Relaxed crystal structures

AuTh2N2 (I4/mmm), relaxed in PBEsol:
{"group": "I4/mmm", "cell": {"a": 4.018, "c": 12.414}, "sites": [["Th", "4e", 0, 0, 0.3432], ["Au", "2a", 0, 0, 0], ["N", "4d", 0, 0.5, 0.25]]}

AuTh2N2 (P-3m1), relaxed in r2SCAN:
{"group": "P-3m1", "cell": {"a": 4.017, "c": 7.462}, "sites": [["Th", "2d", "1/3", "2/3", 0.3049], ["N", "2d", "1/3", "2/3", 0.6211], ["Au", "1a", 0, 0, 0]]}

AuTh2ON (I-4m2), relaxed in r2SCAN:
{"group": "I-4m2", "cell": {"a": 4.012, "c": 12.545}, "sites": [["Th", "4e", 0, 0, 0.3484], ["Au", "2a", 0, 0, 0], ["N", "2c", 0, 0.5, 0.25], ["O", "2d", 0, 0.5, 0.75]]}
